Relaxed structures from a DFT study of BOCH(CH2N(CH3)2)(CH3) adsorbed on Cu(111)

They can include metastable forms and reference structures, such as a clean host or a free molecule. Learned potentials proposed many of the starting structures, and made any amorphous part.

A slab (BC5Cu64H12NO), relaxed in rev-vdW-DF2 with the first 32 atoms held:
84
Lattice="10.2041 0 0 -5.102 8.837 0 0 0 25" pbc="T T F"
Cu 1.276 0.736 6
Cu 3.826 0.736 6
Cu 6.378 0.736 6
Cu 8.929 0.736 6
Cu 0 2.946 6
Cu 2.551 2.946 6
Cu 5.102 2.946 6
Cu 7.653 2.946 6
Cu -1.276 5.155 6
Cu 1.275 5.155 6
Cu 3.826 5.155 6
Cu 6.378 5.155 6
Cu -2.551 7.364 6
Cu 0 7.364 6
Cu 2.551 7.364 6
Cu 5.102 7.364 6
Cu 0 0 8.083
Cu 2.551 0 8.083
Cu 5.102 0 8.083
Cu 7.653 0 8.083
Cu -1.276 2.209 8.083
Cu 1.275 2.209 8.083
Cu 3.826 2.209 8.083
Cu 6.378 2.209 8.083
Cu -2.551 4.418 8.083
Cu 0 4.418 8.083
Cu 2.551 4.418 8.083
Cu 5.102 4.418 8.083
Cu -3.827 6.628 8.083
Cu -1.276 6.628 8.083
Cu 1.276 6.628 8.083
Cu 3.826 6.628 8.083
Cu 2.519 1.496 10.149
Cu 5.069 1.492 10.143
Cu -1.304 3.708 10.122
Cu 6.34 3.704 10.121
Cu -2.583 5.909 10.137
Cu 2.519 5.91 10.144
Cu -3.857 8.119 10.144
Cu 1.24 8.116 10.138
Cu -0.061 1.484 10.194
Cu 7.632 1.477 10.172
Cu 1.242 3.703 10.151
Cu 3.793 3.703 10.15
Cu -0.048 5.908 10.168
Cu 5.084 5.901 10.158
Cu -1.308 8.122 10.153
Cu 3.79 8.14 10.185
Cu 7.604 2.96 12.145
Cu 1.249 0.769 12.188
Cu 3.785 0.77 12.223
Cu 6.316 0.751 12.193
Cu -0.036 2.987 12.207
Cu 2.511 2.975 12.221
Cu 5.056 2.969 12.206
Cu 1.236 5.183 12.22
Cu 3.787 5.182 12.216
Cu -2.587 7.404 12.212
Cu -0.041 7.396 12.217
Cu 2.499 7.378 12.193
Cu 5.067 7.377 12.185
Cu -1.317 5.205 12.275
Cu 6.344 5.185 12.283
Cu 8.877 0.761 12.463
B 7.653 4.356 13.655
H 6.869 2.161 14.587
H 5.303 7.981 14.729
H 0.856 0.804 14.818
N 8.945 0.672 14.852
H 2.982 7.589 14.899
H -0.62 2.655 15.036
O 7.633 4.053 14.951
H 6.915 0.074 15.08
C 0.07 0.132 15.195
C 7.449 2.665 15.384
C 2.822 8.576 15.357
C 8.83 2 15.501
H 0.178 0.029 16.294
H 5.682 3.189 16.504
H 2.888 8.475 16.461
H 9.095 1.896 16.576
C 6.654 2.706 16.672
H 6.478 1.686 17.041
H 7.202 3.267 17.443

A slab (BC5Cu64H12NO), relaxed in rev-vdW-DF2 with the first 32 atoms held:
84
Lattice="10.2041 0 0 -5.102 8.837 0 0 0 25" pbc="T T F"
Cu 1.276 0.736 6
Cu 3.826 0.736 6
Cu 6.378 0.736 6
Cu 8.929 0.736 6
Cu 0 2.946 6
Cu 2.551 2.946 6
Cu 5.102 2.946 6
Cu 7.653 2.946 6
Cu -1.276 5.155 6
Cu 1.275 5.155 6
Cu 3.826 5.155 6
Cu 6.378 5.155 6
Cu -2.551 7.364 6
Cu 0 7.364 6
Cu 2.551 7.364 6
Cu 5.102 7.364 6
Cu 0 0 8.083
Cu 2.551 0 8.083
Cu 5.102 0 8.083
Cu 7.653 0 8.083
Cu -1.276 2.209 8.083
Cu 1.275 2.209 8.083
Cu 3.826 2.209 8.083
Cu 6.378 2.209 8.083
Cu -2.551 4.418 8.083
Cu 0 4.418 8.083
Cu 2.551 4.418 8.083
Cu 5.102 4.418 8.083
Cu -3.827 6.628 8.083
Cu -1.276 6.628 8.083
Cu 1.276 6.628 8.083
Cu 3.826 6.628 8.083
Cu -0.035 1.492 10.143
Cu 2.523 1.494 10.146
Cu -1.319 3.702 10.146
Cu 6.344 3.697 10.099
Cu -0.032 5.912 10.143
Cu 5.066 5.908 10.138
Cu 1.237 8.124 10.146
Cu 3.79 8.122 10.144
Cu 5.073 1.504 10.163
Cu 7.612 1.495 10.15
Cu 1.245 3.703 10.151
Cu 3.813 3.696 10.172
Cu -2.584 5.933 10.18
Cu 2.52 5.908 10.154
Cu -3.837 8.108 10.192
Cu -1.328 8.11 10.187
Cu 6.334 0.746 12.223
Cu 1.229 0.778 12.188
Cu 3.786 0.771 12.194
Cu 8.887 0.76 12.209
Cu -0.041 2.97 12.213
Cu 2.51 2.974 12.218
Cu 7.615 2.96 12.222
Cu -1.303 5.178 12.197
Cu 1.232 5.178 12.219
Cu 3.773 5.185 12.234
Cu 6.321 5.196 12.171
Cu -0.033 7.383 12.199
Cu 2.506 7.389 12.217
Cu 5.04 7.391 12.194
Cu 5.058 2.959 12.323
Cu -2.594 7.391 12.466
B 6.356 3.768 13.656
H -1.873 5.076 14.53
H 2.181 0.745 14.762
O 6.605 4.007 14.941
N -2.628 7.492 14.891
H -0.805 8.543 14.931
H -4.42 8.617 14.872
H 5.885 6.286 15.115
H -0.634 6.784 15.096
C -3.387 8.707 15.238
C -2.605 4.994 15.36
C -1.25 7.647 15.385
C -3.306 6.349 15.542
H 1.699 0.021 16.337
H -1.447 3.489 16.383
H -1.236 7.757 16.49
C -1.933 4.45 16.602
H -3.412 6.566 16.628
H -1.169 5.155 16.959
H 7.533 4.301 17.404

A slab (BC5Cu64H12NO), relaxed in rev-vdW-DF2 with the first 32 atoms held:
84
Lattice="10.2041 0 0 -5.102 8.837 0 0 0 25" pbc="T T F"
Cu 1.276 0.736 6
Cu 3.826 0.736 6
Cu 6.378 0.736 6
Cu 8.929 0.736 6
Cu 0 2.946 6
Cu 2.551 2.946 6
Cu 5.102 2.946 6
Cu 7.653 2.946 6
Cu -1.276 5.155 6
Cu 1.275 5.155 6
Cu 3.826 5.155 6
Cu 6.378 5.155 6
Cu -2.551 7.364 6
Cu 0 7.364 6
Cu 2.551 7.364 6
Cu 5.102 7.364 6
Cu 0 0 8.083
Cu 2.551 0 8.083
Cu 5.102 0 8.083
Cu 7.653 0 8.083
Cu -1.276 2.209 8.083
Cu 1.275 2.209 8.083
Cu 3.826 2.209 8.083
Cu 6.378 2.209 8.083
Cu -2.551 4.418 8.083
Cu 0 4.418 8.083
Cu 2.551 4.418 8.083
Cu 5.102 4.418 8.083
Cu -3.827 6.628 8.083
Cu -1.276 6.628 8.083
Cu 1.276 6.628 8.083
Cu 3.826 6.628 8.083
Cu -0.031 1.493 10.143
Cu 2.524 1.49 10.144
Cu -1.312 3.704 10.142
Cu 1.241 3.704 10.147
Cu 3.794 3.702 10.149
Cu 6.342 3.707 10.142
Cu -0.037 5.916 10.149
Cu 2.516 5.911 10.147
Cu -1.307 8.12 10.099
Cu 3.795 8.118 10.141
Cu 5.08 1.482 10.195
Cu 7.595 1.486 10.178
Cu -2.581 5.924 10.167
Cu 5.07 5.91 10.153
Cu -3.846 8.118 10.159
Cu 1.235 8.145 10.189
Cu 1.222 0.771 12.224
Cu 3.762 0.784 12.216
Cu 8.893 0.755 12.175
Cu -0.044 2.974 12.205
Cu 2.506 2.979 12.212
Cu 5.055 2.996 12.206
Cu 7.606 2.988 12.187
Cu -1.317 5.168 12.225
Cu 1.238 5.176 12.216
Cu 3.784 5.183 12.228
Cu 6.332 5.185 12.221
Cu -0.032 7.368 12.215
Cu 2.521 7.38 12.199
Cu 5.062 7.388 12.215
Cu -2.6 7.392 12.272
Cu 6.325 0.773 12.455
B -1.255 8.15 13.643
H 8.571 0.473 14.749
H 8.128 2.202 14.706
H 1.578 7.626 14.821
N 6.5 0.874 14.952
O -1.247 8.262 14.96
H 5.904 2.878 15.069
C 7.907 1.236 15.184
H 4.585 1.714 15.317
C 5.641 1.916 15.532
H -0.04 5.891 15.46
C 1.183 8.369 15.537
C -0.233 7.988 15.958
H 8.12 1.314 16.272
C -0.302 6.514 16.329
H 1.781 8.274 16.469
H 5.789 2.003 16.63
H -1.318 6.253 16.655
H -0.542 8.607 16.815
H 0.398 6.292 17.147

A slab (BC5Cu64H12NO), relaxed in rev-vdW-DF2 with the first 32 atoms held:
84
Lattice="10.2041 0 0 -5.102 8.837 0 0 0 25" pbc="T T F"
Cu 1.276 0.736 6
Cu 3.826 0.736 6
Cu 6.378 0.736 6
Cu 8.929 0.736 6
Cu 0 2.946 6
Cu 2.551 2.946 6
Cu 5.102 2.946 6
Cu 7.653 2.946 6
Cu -1.276 5.155 6
Cu 1.275 5.155 6
Cu 3.826 5.155 6
Cu 6.378 5.155 6
Cu -2.551 7.364 6
Cu 0 7.364 6
Cu 2.551 7.364 6
Cu 5.102 7.364 6
Cu 0 0 8.083
Cu 2.551 0 8.083
Cu 5.102 0 8.083
Cu 7.653 0 8.083
Cu -1.276 2.209 8.083
Cu 1.275 2.209 8.083
Cu 3.826 2.209 8.083
Cu 6.378 2.209 8.083
Cu -2.551 4.418 8.083
Cu 0 4.418 8.083
Cu 2.551 4.418 8.083
Cu 5.102 4.418 8.083
Cu -3.827 6.628 8.083
Cu -1.276 6.628 8.083
Cu 1.276 6.628 8.083
Cu 3.826 6.628 8.083
Cu -0.03 1.488 10.146
Cu 5.064 1.492 10.148
Cu 7.619 1.492 10.146
Cu 1.246 3.698 10.129
Cu 3.793 3.7 10.126
Cu 5.064 5.909 10.146
Cu -3.859 8.122 10.139
Cu -1.31 8.123 10.147
Cu 2.515 1.507 10.162
Cu -1.305 3.703 10.152
Cu 6.34 3.704 10.152
Cu -2.585 5.916 10.15
Cu -0.026 5.906 10.151
Cu 2.519 5.928 10.164
Cu 1.261 8.105 10.191
Cu 3.776 8.105 10.185
Cu 1.235 0.756 12.216
Cu 3.782 0.763 12.217
Cu 6.328 0.771 12.194
Cu 8.892 0.768 12.181
Cu -0.049 2.964 12.213
Cu 5.066 2.967 12.223
Cu 7.611 2.974 12.209
Cu -1.326 5.182 12.215
Cu 1.209 5.17 12.218
Cu 3.818 5.184 12.211
Cu 6.343 5.181 12.216
Cu -2.594 7.393 12.224
Cu -0.061 7.389 12.204
Cu 5.08 7.391 12.2
Cu 2.501 2.968 12.257
Cu 2.503 7.385 12.444
B 2.551 4.494 13.637
H 9.072 0.296 14.747
H 7.363 0.809 14.721
H 4.439 6.65 14.802
O 2.437 4.557 14.953
N 2.561 7.567 14.961
H 0.538 8.089 15.106
C 8.08 0.121 15.192
H 0.859 6.357 15.34
H 5.101 4.367 15.412
C 3.608 6.689 15.528
C 1.233 7.365 15.556
C 3.211 5.276 15.946
H 8.134 0.343 16.279
C 4.444 4.454 16.291
H 4.009 7.147 16.459
H 4.15 3.446 16.611
H 1.247 7.53 16.655
H 2.535 5.324 16.813
H 5.007 4.933 17.105
